Relaxed structures from a DFT study of the surface groups on 4H-SiC(000-1), with one H on each top C atom

They can include metastable forms, forms that only their symmetry keeps from distorting, and reference structures, such as a clean host or a free molecule. Many lattices were held, and may come from another functional. Learned potentials proposed many of the starting structures, and made any amorphous part.

A slab (48 C, 24 H and 48 Si atoms), relaxed in rev-vdW-DF2 with the first 36 atoms held:
120
Lattice="10.6518 0 0 -5.3259 9.2248 0 0 0 21" pbc="T T F"
H 0 0 4.75
H 5.326 0 4.75
H 2.663 1.537 4.75
H 7.989 1.537 4.75
H 0 3.075 4.75
H 5.326 3.075 4.75
H -2.663 4.612 4.75
H 2.663 4.612 4.75
H 0 6.15 4.75
H 5.326 6.15 4.75
H -2.663 7.687 4.75
H 2.663 7.687 4.75
Si 0 0 6.241
Si 5.326 0 6.241
Si 2.663 1.537 6.241
Si 7.989 1.537 6.241
Si 0 3.075 6.241
Si 5.326 3.075 6.241
Si -2.663 4.612 6.241
Si 2.663 4.612 6.241
Si 0 6.15 6.241
Si 5.326 6.15 6.241
Si -2.663 7.687 6.241
Si 2.663 7.687 6.241
C 3.551 0 6.864
C 8.877 0 6.864
C 0.888 1.537 6.864
C 6.213 1.537 6.864
C -1.775 3.075 6.864
C 3.551 3.075 6.864
C 0.888 4.612 6.864
C 6.213 4.612 6.864
C -1.775 6.15 6.864
C 3.551 6.15 6.864
C -4.438 7.687 6.864
C 0.888 7.687 6.864
Si 3.551 0 8.764
Si 8.877 0 8.764
Si 0.888 1.537 8.764
Si 6.214 1.537 8.764
Si -1.775 3.075 8.764
Si 3.551 3.075 8.764
Si 0.888 4.612 8.764
Si 6.214 4.612 8.764
Si -1.775 6.15 8.764
Si 3.551 6.15 8.764
Si -4.438 7.687 8.764
Si 0.888 7.687 8.764
C 0 0 9.405
C 5.326 0 9.405
C 2.663 1.537 9.405
C 7.989 1.537 9.405
C 0 3.075 9.405
C 5.326 3.075 9.405
C -2.663 4.612 9.405
C 2.663 4.612 9.405
C 0 6.15 9.405
C 5.326 6.15 9.405
C -2.663 7.687 9.405
C 2.663 7.687 9.405
Si 0 0 11.296
Si 5.326 0 11.296
Si 2.663 1.537 11.296
Si 7.989 1.537 11.296
Si 0 3.075 11.296
Si 5.326 3.075 11.296
Si -2.663 4.612 11.296
Si 2.663 4.612 11.296
Si 0 6.15 11.296
Si 5.326 6.15 11.296
Si -2.663 7.687 11.296
Si 2.663 7.687 11.296
C 1.775 0 11.933
C 7.101 0 11.933
C -0.888 1.537 11.933
C 4.438 1.537 11.933
C 1.775 3.075 11.933
C 7.101 3.075 11.933
C -0.888 4.612 11.933
C 4.438 4.612 11.933
C -3.551 6.15 11.933
C 1.775 6.15 11.933
C -0.888 7.687 11.933
C 4.438 7.687 11.933
Si 1.775 0 13.831
Si 7.101 0 13.831
Si -0.888 1.537 13.831
Si 4.438 1.537 13.831
Si 1.775 3.075 13.831
Si 7.101 3.075 13.831
Si -0.888 4.612 13.831
Si 4.438 4.612 13.831
Si -3.551 6.15 13.831
Si 1.775 6.15 13.831
Si -0.888 7.687 13.831
Si 4.438 7.687 13.831
C 0 0 14.435
C 5.326 0 14.435
C 2.663 1.537 14.435
C 7.989 1.537 14.435
C 0 3.075 14.435
C 5.326 3.075 14.435
C -2.663 4.612 14.435
C 2.663 4.612 14.435
C 0 6.15 14.435
C 5.326 6.15 14.435
C -2.663 7.687 14.435
C 2.663 7.687 14.435
H 0 0 15.547
H 5.326 0 15.547
H 2.663 1.537 15.547
H 7.989 1.537 15.547
H 0 3.075 15.547
H 5.326 3.075 15.547
H -2.663 4.612 15.547
H 2.663 4.612 15.547
H 0 6.15 15.547
H 5.326 6.15 15.547
H -2.663 7.687 15.547
H 2.663 7.687 15.547

A slab (48 C, 24 H and 48 Si atoms), relaxed in PBEsol with the first 36 atoms held:
120
Lattice="10.6518 0 0 -5.3259 9.2248 0 0 0 21" pbc="T T F"
H 0 0 4.75
H 5.326 0 4.75
H 2.663 1.537 4.75
H 7.989 1.537 4.75
H 0 3.075 4.75
H 5.326 3.075 4.75
H -2.663 4.612 4.75
H 2.663 4.612 4.75
H 0 6.15 4.75
H 5.326 6.15 4.75
H -2.663 7.687 4.75
H 2.663 7.687 4.75
Si 0 0 6.241
Si 5.326 0 6.241
Si 2.663 1.537 6.241
Si 7.989 1.537 6.241
Si 0 3.075 6.241
Si 5.326 3.075 6.241
Si -2.663 4.612 6.241
Si 2.663 4.612 6.241
Si 0 6.15 6.241
Si 5.326 6.15 6.241
Si -2.663 7.687 6.241
Si 2.663 7.687 6.241
C 3.551 0 6.864
C 8.877 0 6.864
C 0.888 1.537 6.864
C 6.213 1.537 6.864
C -1.775 3.075 6.864
C 3.551 3.075 6.864
C 0.888 4.612 6.864
C 6.213 4.612 6.864
C -1.775 6.15 6.864
C 3.551 6.15 6.864
C -4.438 7.687 6.864
C 0.888 7.687 6.864
Si 3.551 0 8.757
Si 8.877 0 8.757
Si 0.888 1.537 8.757
Si 6.214 1.537 8.757
Si -1.775 3.075 8.757
Si 3.551 3.075 8.757
Si 0.888 4.612 8.757
Si 6.214 4.612 8.757
Si -1.775 6.15 8.757
Si 3.551 6.15 8.757
Si -4.438 7.687 8.757
Si 0.888 7.687 8.757
C 0 0 9.393
C 5.326 0 9.394
C 2.663 1.537 9.394
C 7.989 1.537 9.394
C 0 3.075 9.394
C 5.326 3.075 9.394
C -2.663 4.612 9.393
C 2.663 4.612 9.394
C 0 6.15 9.394
C 5.326 6.15 9.394
C -2.663 7.687 9.394
C 2.663 7.687 9.394
Si 0 0 11.279
Si 5.326 0 11.279
Si 2.663 1.537 11.28
Si 7.989 1.537 11.28
Si 0 3.075 11.28
Si 5.326 3.075 11.28
Si -2.663 4.612 11.279
Si 2.663 4.612 11.279
Si 0 6.15 11.28
Si 5.326 6.15 11.28
Si -2.663 7.687 11.28
Si 2.663 7.687 11.28
C 1.775 0 11.912
C 7.101 0 11.912
C -0.888 1.537 11.912
C 4.438 1.537 11.912
C 1.775 3.075 11.912
C 7.101 3.075 11.912
C -0.888 4.612 11.912
C 4.438 4.612 11.912
C -3.551 6.15 11.912
C 1.775 6.15 11.912
C -0.888 7.687 11.912
C 4.438 7.687 11.912
Si 1.775 0 13.804
Si 7.101 0 13.804
Si -0.888 1.537 13.804
Si 4.438 1.537 13.804
Si 1.775 3.075 13.804
Si 7.101 3.075 13.804
Si -0.888 4.612 13.804
Si 4.438 4.612 13.804
Si -3.551 6.15 13.804
Si 1.775 6.15 13.804
Si -0.888 7.687 13.804
Si 4.438 7.687 13.804
C 0 0 14.406
C 5.326 0 14.406
C 2.663 1.537 14.406
C 7.989 1.537 14.406
C 0 3.075 14.406
C 5.326 3.075 14.406
C -2.663 4.612 14.406
C 2.663 4.612 14.406
C 0 6.15 14.406
C 5.326 6.15 14.406
C -2.663 7.687 14.406
C 2.663 7.687 14.406
H 0 0 15.517
H 5.326 0 15.517
H 2.663 1.537 15.517
H 7.989 1.537 15.517
H 0 3.075 15.517
H 5.326 3.075 15.517
H -2.663 4.612 15.517
H 2.663 4.612 15.517
H 0 6.15 15.517
H 5.326 6.15 15.517
H -2.663 7.687 15.517
H 2.663 7.687 15.517
